Relaxed structures: Mg(0001) on NbN(001) (rock salt structure)

The metal film is strained to fit the substrate, and the learned potential PET-MAD placed it. DFT then relaxed the substrate's upper half and the film's two nearest planes, with the rest of the film rigid.

The interface (48 Mg, 44 N and 44 Nb atoms), relaxed in r2SCAN+rVV10:
136
Lattice="3.1134 9.3404 0 -9.3404 6.2269 0 0 0 28.006" pbc="T T F"
N -1.573 1.564 5.5
N -4.687 4.677 5.5
N -1.573 4.677 5.5
N 1.54 4.677 5.5
N -7.8 7.791 5.5
N -4.687 7.791 5.5
N -1.573 7.791 5.5
N 1.54 7.791 5.5
N -4.687 10.904 5.5
N -1.573 10.904 5.5
N -4.687 14.018 5.5
Nb -3.132 3.12 5.794
Nb -0.018 3.12 5.794
Nb -6.245 6.233 5.794
Nb -3.132 6.233 5.794
Nb -0.018 6.233 5.794
Nb -6.245 9.347 5.794
Nb -3.132 9.347 5.794
Nb -0.018 9.347 5.794
Nb 3.095 9.347 5.794
Nb -6.245 12.46 5.794
Nb -3.132 12.46 5.794
N 0 0 7.847
Nb -1.557 1.557 7.847
N -3.113 3.114 7.847
N 0 3.114 7.847
Nb -4.67 4.67 7.847
Nb -1.557 4.67 7.847
Nb 1.557 4.67 7.847
N -6.227 6.227 7.847
N -3.113 6.227 7.847
N 0 6.227 7.847
Nb -7.784 7.784 7.847
Nb -4.67 7.784 7.847
Nb -1.557 7.784 7.847
Nb 1.557 7.784 7.847
N -6.227 9.34 7.847
N -3.113 9.34 7.847
N 0 9.34 7.847
Nb -4.67 10.897 7.847
Nb -1.557 10.897 7.847
N -6.227 12.454 7.847
N -3.113 12.454 7.847
Nb -4.67 14.011 7.847
N -1.419 1.589 10.015
N -4.645 4.641 10.043
N -1.715 4.609 10.029
N -7.865 7.74 10.021
N 1.407 7.732 10.023
N -1.498 7.809 10.038
N -4.678 7.856 10.025
N -1.656 10.866 10.05
N -7.65 10.986 10.032
N -4.549 14.075 10.049
Nb 0.033 3.251 10.145
N -4.713 10.906 10.08
Nb -3.14 2.954 10.171
Nb -0.05 6.074 10.166
Nb -6.175 6.294 10.2
Nb -3.14 6.292 10.222
Nb -6.291 9.298 10.206
Nb 0.016 9.452 10.165
Nb -6.194 12.617 10.202
Nb -6.255 15.431 10.151
Nb -3.128 9.315 10.251
Nb -3.133 12.45 10.307
Nb -1.582 1.365 12.173
Nb -4.732 4.646 12.228
Nb 1.508 4.579 12.2
Nb -1.517 4.71 12.199
Nb -1.661 7.644 12.208
Nb -4.585 7.711 12.225
Nb 1.54 7.933 12.183
Nb -7.766 7.983 12.193
Nb -1.627 10.929 12.247
Nb -4.632 13.92 12.243
N -3.083 3.073 12.304
N -0.13 3.075 12.315
N -9.195 6.242 12.285
N -6.274 6.273 12.345
N 0.049 6.252 12.332
N -0.169 9.298 12.317
N -6.087 9.398 12.335
Nb -4.585 11.008 12.293
N -6.303 12.464 12.348
N -3.164 6.088 12.44
N -3.116 9.327 12.44
N -3.067 12.483 12.611
Mg -0.047 0.11 14.477
Mg -2.826 2.885 14.486
Mg 0.103 3.128 14.545
Mg -6.386 6.485 14.515
Mg 0.044 9.222 14.519
Mg -6.253 9.416 14.501
Mg -6.582 12.654 14.51
Mg -0.243 6.191 14.581
Mg -3.002 8.891 14.616
Mg -3.346 5.879 14.667
Mg -2.484 13.03 14.892
Mg -4.394 11.185 15.525
Mg -1.343 1.39 17.132
Mg -1.405 10.1 17.125
Mg -5.357 14.446 17.12
Mg 0.846 7.653 17.202
Mg -7.609 8.255 17.18
Mg -3.35 3.787 17.349
Mg -0.316 4.474 17.309
Mg -2.229 6.928 17.295
Mg -5.396 6.031 17.356
Mg -4.517 9.001 17.38
Mg -6.629 11.38 17.369
Mg -3.258 12.402 17.68
Mg -1.575 3.205 19.889
Mg -6.764 4.762 19.889
Mg -3.651 5.54 19.889
Mg -0.537 6.318 19.889
Mg -8.84 7.097 19.889
Mg -5.726 7.875 19.889
Mg -2.613 8.654 19.889
Mg 0.501 9.432 19.889
Mg -7.802 10.21 19.889
Mg -4.689 10.989 19.889
Mg -1.575 11.767 19.889
Mg -6.764 13.324 19.889
Mg -1.229 1.389 22.451
Mg -3.305 3.724 22.451
Mg -0.191 4.502 22.451
Mg -5.38 6.059 22.451
Mg -2.267 6.837 22.451
Mg 0.847 7.616 22.451
Mg -7.456 8.394 22.451
Mg -4.343 9.172 22.451
Mg -1.229 9.951 22.451
Mg -6.418 11.508 22.451
Mg -3.305 12.286 22.451
Mg -5.38 14.621 22.451

The substrate's slab alone (44 N and 44 Nb atoms), relaxed in r2SCAN+rVV10:
88
Lattice="3.1134 9.3404 0 -9.3404 6.2269 0 0 0 28.006" pbc="T T F"
N -1.573 1.564 5.5
N -4.687 4.677 5.5
N -1.573 4.677 5.5
N 1.54 4.677 5.5
N -7.8 7.791 5.5
N -4.687 7.791 5.5
N -1.573 7.791 5.5
N 1.54 7.791 5.5
N -4.687 10.904 5.5
N -1.573 10.904 5.5
N -4.687 14.018 5.5
Nb -3.132 3.12 5.794
Nb -0.018 3.12 5.794
Nb -6.245 6.233 5.794
Nb -3.132 6.233 5.794
Nb -0.018 6.233 5.794
Nb -6.245 9.347 5.794
Nb -3.132 9.347 5.794
Nb -0.018 9.347 5.794
Nb 3.095 9.347 5.794
Nb -6.245 12.46 5.794
Nb -3.132 12.46 5.794
N 0 0 7.847
Nb -1.557 1.557 7.847
N -3.113 3.114 7.847
N 0 3.114 7.847
Nb -4.67 4.67 7.847
Nb -1.557 4.67 7.847
Nb 1.557 4.67 7.847
N -6.227 6.227 7.847
N -3.113 6.227 7.847
N 0 6.227 7.847
Nb -7.784 7.784 7.847
Nb -4.67 7.784 7.847
Nb -1.557 7.784 7.847
Nb 1.557 7.784 7.847
N -6.227 9.34 7.847
N -3.113 9.34 7.847
N 0 9.34 7.847
Nb -4.67 10.897 7.847
Nb -1.557 10.897 7.847
N -6.227 12.454 7.847
N -3.113 12.454 7.847
Nb -4.67 14.011 7.847
N -1.425 1.586 10.033
N -1.701 4.594 10.046
N -7.892 7.733 10.047
N 1.402 7.735 10.039
N -4.645 7.846 10.037
N -1.667 10.885 10.039
N -7.654 10.981 10.041
N -4.557 14.11 10.042
Nb 0.04 3.242 10.145
N -4.652 4.661 10.073
N -1.483 7.8 10.061
N -4.714 10.88 10.076
Nb -6.27 15.429 10.15
Nb -3.141 2.957 10.156
Nb -0.052 6.079 10.151
Nb -6.181 6.332 10.191
Nb -3.116 6.281 10.193
Nb -6.293 9.272 10.167
Nb -3.1 9.301 10.201
Nb 0.005 9.457 10.161
Nb -3.157 12.469 10.213
Nb -6.183 12.612 10.156
Nb -1.562 1.497 12.12
Nb -1.548 4.728 12.133
Nb -1.603 7.738 12.146
Nb -7.791 7.846 12.132
Nb 1.555 7.852 12.123
Nb -7.802 10.834 12.129
Nb -4.628 10.932 12.148
Nb -1.598 10.921 12.149
Nb -4.708 4.672 12.153
Nb -4.648 7.744 12.156
Nb -4.652 13.946 12.151
N -3.11 3.117 12.36
N -0.058 3.11 12.417
N -9.295 6.224 12.4
N -6.26 6.24 12.43
N 0.029 6.245 12.395
N -3.121 9.331 12.45
N -0.058 9.334 12.421
N -6.181 9.357 12.416
N -6.261 12.441 12.385
N -3.141 6.189 12.496
N -3.097 12.462 12.533

The strained film alone (48 Mg atoms), relaxed in r2SCAN+rVV10:
48
Lattice="3.1134 9.3404 0 -9.3404 6.2269 0 0 0 28.006" pbc="T T F"
Mg -1.587 3.186 14.738
Mg -6.761 4.743 14.745
Mg -3.654 5.521 14.729
Mg -0.551 6.307 14.696
Mg -8.843 7.056 14.669
Mg -5.741 7.855 14.733
Mg 0.472 9.426 14.725
Mg -7.784 10.181 14.714
Mg -4.702 10.976 14.729
Mg -1.581 11.726 14.697
Mg -2.651 8.651 14.757
Mg -6.781 13.292 14.784
Mg -1.306 1.361 17.315
Mg -3.391 3.706 17.338
Mg -0.275 4.478 17.306
Mg -5.454 6.047 17.339
Mg -2.35 6.818 17.323
Mg 0.757 7.596 17.324
Mg -4.431 9.167 17.335
Mg -1.321 9.944 17.334
Mg -3.391 12.296 17.332
Mg -5.462 14.624 17.319
Mg -7.534 8.387 17.351
Mg -6.496 11.499 17.359
Mg -1.575 3.205 19.889
Mg -6.764 4.762 19.889
Mg -3.651 5.54 19.889
Mg -0.537 6.318 19.889
Mg -8.84 7.097 19.889
Mg -5.726 7.875 19.889
Mg -2.613 8.654 19.889
Mg 0.501 9.432 19.889
Mg -7.802 10.21 19.889
Mg -4.689 10.989 19.889
Mg -1.575 11.767 19.889
Mg -6.764 13.324 19.889
Mg -1.229 1.389 22.451
Mg -3.305 3.724 22.451
Mg -0.191 4.502 22.451
Mg -5.38 6.059 22.451
Mg -2.267 6.837 22.451
Mg 0.847 7.616 22.451
Mg -7.456 8.394 22.451
Mg -4.343 9.172 22.451
Mg -1.229 9.951 22.451
Mg -6.418 11.508 22.451
Mg -3.305 12.286 22.451
Mg -5.38 14.621 22.451

The substrate's slab alone (44 N and 44 Nb atoms), relaxed in r2SCAN+rVV10:
88
Lattice="3.1134 9.3404 0 -9.3404 6.2269 0 0 0 28.006" pbc="T T F"
N -1.573 1.564 5.5
N -4.687 4.677 5.5
N -1.573 4.677 5.5
N 1.54 4.677 5.5
N -7.8 7.791 5.5
N -4.687 7.791 5.5
N -1.573 7.791 5.5
N 1.54 7.791 5.5
N -4.687 10.904 5.5
N -1.573 10.904 5.5
N -4.687 14.018 5.5
Nb -3.132 3.12 5.794
Nb -0.018 3.12 5.794
Nb -6.245 6.233 5.794
Nb -3.132 6.233 5.794
Nb -0.018 6.233 5.794
Nb -6.245 9.347 5.794
Nb -3.132 9.347 5.794
Nb -0.018 9.347 5.794
Nb 3.095 9.347 5.794
Nb -6.245 12.46 5.794
Nb -3.132 12.46 5.794
N 0 0 7.847
Nb -1.557 1.557 7.847
N -3.113 3.114 7.847
N 0 3.114 7.847
Nb -4.67 4.67 7.847
Nb -1.557 4.67 7.847
Nb 1.557 4.67 7.847
N -6.227 6.227 7.847
N -3.113 6.227 7.847
N 0 6.227 7.847
Nb -7.784 7.784 7.847
Nb -4.67 7.784 7.847
Nb -1.557 7.784 7.847
Nb 1.557 7.784 7.847
N -6.227 9.34 7.847
N -3.113 9.34 7.847
N 0 9.34 7.847
Nb -4.67 10.897 7.847
Nb -1.557 10.897 7.847
N -6.227 12.454 7.847
N -3.113 12.454 7.847
Nb -4.67 14.011 7.847
N -1.575 1.571 10.051
N -4.689 4.684 10.051
N -1.575 4.684 10.051
N 1.538 4.684 10.051
N -7.802 7.798 10.051
N -4.689 7.798 10.051
N -1.575 7.798 10.051
N 1.538 7.798 10.051
N -4.689 10.911 10.051
N -1.575 10.911 10.051
N -4.689 14.025 10.051
Nb -0.019 0.012 10.192
Nb -3.133 3.126 10.192
Nb -0.019 3.126 10.192
Nb -6.246 6.239 10.192
Nb -3.133 6.239 10.192
Nb -0.019 6.239 10.192
Nb -6.246 9.353 10.192
Nb -3.133 9.353 10.192
Nb -0.019 9.352 10.192
Nb -6.246 12.466 10.192
Nb -3.133 12.466 10.192
Nb -1.56 1.55 12.156
Nb -4.673 4.664 12.156
Nb -1.56 4.664 12.156
Nb 1.554 4.664 12.156
Nb -7.787 7.777 12.156
Nb -4.673 7.777 12.156
Nb -1.56 7.777 12.156
Nb 1.553 7.777 12.156
Nb -4.673 10.89 12.156
Nb -1.56 10.89 12.156
Nb -4.673 14.004 12.156
N -3.116 3.109 12.474
N -0.003 3.109 12.474
N -6.229 6.223 12.474
N -3.116 6.223 12.474
N -0.003 6.223 12.474
N -6.23 9.336 12.474
N -3.116 9.336 12.474
N -0.003 9.336 12.474
N 3.111 9.336 12.474
N -6.23 12.45 12.474
N -3.116 12.45 12.474

The strained film alone (48 Mg atoms), relaxed in r2SCAN+rVV10:
48
Lattice="3.1134 9.3404 0 -9.3404 6.2269 0 0 0 28.006" pbc="T T F"
Mg -0.485 0.693 14.554
Mg -2.56 3.028 14.554
Mg 0.553 3.807 14.554
Mg -4.636 5.364 14.554
Mg -1.523 6.142 14.554
Mg 1.591 6.92 14.554
Mg -6.712 7.699 14.554
Mg -3.598 8.477 14.554
Mg -0.485 9.255 14.554
Mg -5.674 10.812 14.554
Mg -2.56 11.59 14.554
Mg -4.636 13.925 14.554
Mg -4.374 3.539 17.161
Mg -1.261 4.317 17.161
Mg -6.45 5.874 17.161
Mg -3.336 6.652 17.161
Mg -0.223 7.431 17.161
Mg -8.525 8.209 17.161
Mg -5.412 8.987 17.161
Mg -2.299 9.766 17.161
Mg 0.815 10.544 17.161
Mg -7.488 11.323 17.161
Mg -4.374 12.101 17.161
Mg -6.45 14.436 17.161
Mg -0.498 0.694 19.765
Mg -2.573 3.029 19.765
Mg 0.54 3.808 19.765
Mg -4.649 5.364 19.765
Mg -1.535 6.143 19.765
Mg 1.578 6.921 19.765
Mg -6.725 7.699 19.765
Mg -3.611 8.478 19.765
Mg -0.498 9.256 19.765
Mg -5.687 10.813 19.765
Mg -2.573 11.591 19.765
Mg -4.649 13.926 19.765
Mg -4.303 3.548 22.328
Mg -1.189 4.326 22.328
Mg -6.379 5.883 22.328
Mg -3.265 6.662 22.328
Mg -0.152 7.44 22.328
Mg -8.454 8.218 22.328
Mg -5.341 8.997 22.328
Mg -2.227 9.775 22.328
Mg 0.886 10.553 22.328
Mg -7.416 11.332 22.328
Mg -4.303 12.11 22.328
Mg -6.379 14.445 22.328
